Relaxed structures from a DFT study of CH3C adsorbed on Al/Ni-terminated NiAl(110)

They can include metastable forms and reference structures, such as a clean host or a free molecule. Learned potentials proposed many of the starting structures, and made any amorphous part.

A slab (Al32C2H3Ni32), relaxed in rev-vdW-DF2 with the first 32 atoms held:
69
Lattice="9.9787 0 0 -3.3262 9.408 0 0 0 22.5" pbc="T T F"
Ni 0 0 6
Al 2.495 0 6
Ni 4.989 0 6
Al 7.484 0 6
Al -0.832 2.352 6
Ni 1.663 2.352 6
Al 4.158 2.352 6
Ni 6.652 2.352 6
Ni -1.663 4.704 6
Al 0.832 4.704 6
Ni 3.326 4.704 6
Al 5.821 4.704 6
Al -2.495 7.056 6
Ni 0 7.056 6
Al 2.495 7.056 6
Ni 4.989 7.056 6
Al 0.832 1.176 8.037
Ni 3.326 1.176 8.037
Al 5.821 1.176 8.037
Ni 8.316 1.176 8.037
Ni 0 3.528 8.037
Al 2.495 3.528 8.037
Ni 4.989 3.528 8.037
Al 7.484 3.528 8.037
Al -0.832 5.88 8.037
Ni 1.663 5.88 8.037
Al 4.158 5.88 8.037
Ni 6.653 5.88 8.037
Ni -1.663 8.232 8.037
Al 0.832 8.232 8.037
Ni 3.326 8.232 8.037
Al 5.821 8.232 8.037
Ni 1.675 2.343 10.023
Al 4.166 2.347 10.04
Ni 6.648 2.33 10.047
Al 0.831 4.704 10.039
Ni 3.338 4.695 10.023
Ni 8.303 4.712 10.023
Al 2.489 7.048 10.046
Ni -0.012 7.065 10.024
Al 7.476 7.062 10.04
Al 2.495 0 10.066
Ni 5.011 0.012 10.051
Al 7.485 0.001 10.105
Al -0.828 2.357 10.051
Al 5.82 4.705 10.066
Ni 4.993 7.083 10.053
Ni 6.631 9.396 10.05
Ni 3.382 1.183 11.98
Ni 5.001 3.475 11.979
Ni 0.023 3.561 11.971
Ni 1.639 5.847 11.969
Ni 6.639 5.935 11.98
Ni -1.717 8.226 11.979
Ni 3.164 8.009 12.146
Al 5.895 1.126 12.178
Al 0.904 1.198 12.166
Ni 8.473 1.404 12.158
Al 2.505 3.521 12.167
Al 7.478 3.605 12.168
Al 4.161 5.807 12.168
Al -0.842 5.888 12.167
Al 0.759 8.212 12.171
Al 5.75 8.285 12.184
C 4.157 9.404 13.072
C 7.478 0.015 14.608
H 6.493 0.305 15.014
H 8.217 0.731 15.005
H 4.39 8.432 15.03

A slab (Al32C2H3Ni32), relaxed in rev-vdW-DF2 with the first 32 atoms held:
69
Lattice="9.9787 0 0 -3.3262 9.408 0 0 0 22.5" pbc="T T F"
Ni 0 0 6
Al 2.495 0 6
Ni 4.989 0 6
Al 7.484 0 6
Al -0.832 2.352 6
Ni 1.663 2.352 6
Al 4.158 2.352 6
Ni 6.652 2.352 6
Ni -1.663 4.704 6
Al 0.832 4.704 6
Ni 3.326 4.704 6
Al 5.821 4.704 6
Al -2.495 7.056 6
Ni 0 7.056 6
Al 2.495 7.056 6
Ni 4.989 7.056 6
Al 0.832 1.176 8.037
Ni 3.326 1.176 8.037
Al 5.821 1.176 8.037
Ni 8.316 1.176 8.037
Ni 0 3.528 8.037
Al 2.495 3.528 8.037
Ni 4.989 3.528 8.037
Al 7.484 3.528 8.037
Al -0.832 5.88 8.037
Ni 1.663 5.88 8.037
Al 4.158 5.88 8.037
Ni 6.653 5.88 8.037
Ni -1.663 8.232 8.037
Al 0.832 8.232 8.037
Ni 3.326 8.232 8.037
Al 5.821 8.232 8.037
Ni 4.99 0 10.038
Ni 6.657 2.349 10.03
Ni 1.659 2.355 10.019
Al 5.828 4.704 10.05
Ni 8.309 4.708 10.026
Al -2.492 7.049 10.05
Al 2.507 7.046 10.047
Ni 0.005 7.053 10.03
Ni 4.996 7.051 10.031
Al 4.172 9.4 10.047
Ni 0.035 0.007 10.063
Al 2.507 0.009 10.075
Al 4.154 2.337 10.075
Al -0.825 2.354 10.059
Al 0.832 4.697 10.059
Ni 3.331 4.669 10.063
Ni 8.321 1.152 11.972
Ni 5.042 3.541 11.96
Ni -0.036 3.553 11.968
Ni 1.688 5.883 11.972
Ni 6.665 5.871 11.984
Ni -1.658 8.178 11.96
Ni 3.36 8.208 11.971
Ni 3.436 1.099 12.071
Al 5.875 1.15 12.144
Al 0.874 8.19 12.144
Al 0.8 1.176 12.206
Al 7.494 3.519 12.168
Al 2.484 3.558 12.206
Al -0.82 5.874 12.168
Al 4.182 5.87 12.174
Al 5.838 8.212 12.174
C 2.268 1.925 13.358
C 2.412 1.823 14.854
H 2.349 0.779 15.203
H 3.375 2.231 15.202
H 1.613 2.388 15.365

A slab (Al32C2H3Ni32), relaxed in rev-vdW-DF2 with the first 32 atoms held:
69
Lattice="9.9787 0 0 -3.3262 9.408 0 0 0 22.5" pbc="T T F"
Ni 0 0 6
Al 2.495 0 6
Ni 4.989 0 6
Al 7.484 0 6
Al -0.832 2.352 6
Ni 1.663 2.352 6
Al 4.158 2.352 6
Ni 6.652 2.352 6
Ni -1.663 4.704 6
Al 0.832 4.704 6
Ni 3.326 4.704 6
Al 5.821 4.704 6
Al -2.495 7.056 6
Ni 0 7.056 6
Al 2.495 7.056 6
Ni 4.989 7.056 6
Al 0.832 1.176 8.037
Ni 3.326 1.176 8.037
Al 5.821 1.176 8.037
Ni 8.316 1.176 8.037
Ni 0 3.528 8.037
Al 2.495 3.528 8.037
Ni 4.989 3.528 8.037
Al 7.484 3.528 8.037
Al -0.832 5.88 8.037
Ni 1.663 5.88 8.037
Al 4.158 5.88 8.037
Ni 6.653 5.88 8.037
Ni -1.663 8.232 8.037
Al 0.832 8.232 8.037
Ni 3.326 8.232 8.037
Al 5.821 8.232 8.037
Ni 0.015 0.024 10.032
Al 2.52 0.008 10.036
Al 4.159 2.325 10.037
Al -0.834 2.38 10.036
Ni 1.663 2.353 10.021
Ni 6.652 2.354 10.043
Al 0.804 4.697 10.036
Ni 3.308 4.681 10.031
Ni 8.277 4.731 10.05
Ni -0.002 7.056 10.043
Ni 4.987 7.057 9.979
Al 5.805 4.716 10.095
Al 2.507 7.045 10.094
Al 7.467 7.067 10.097
Ni 1.701 9.381 10.052
Al 4.172 9.399 10.095
Ni 3.355 1.156 11.98
Ni 8.35 1.286 11.963
Ni 4.951 3.422 11.965
Ni -0.033 3.551 11.98
Ni 1.571 5.811 11.963
Ni -1.575 8.303 11.964
Al 4.033 5.705 12.149
Ni 6.542 5.955 12.09
Ni 3.427 8.159 12.087
Al 5.858 1.13 12.164
Al 0.865 1.228 12.184
Al 2.457 3.48 12.184
Al 7.444 3.578 12.164
Al -0.892 5.902 12.163
Al 0.887 8.213 12.164
Al 5.946 8.411 12.155
C 4.966 7.074 13.193
C 4.953 7.07 14.717
H 4.1 6.507 15.132
H 5.872 6.604 15.11
H 4.907 8.091 15.131
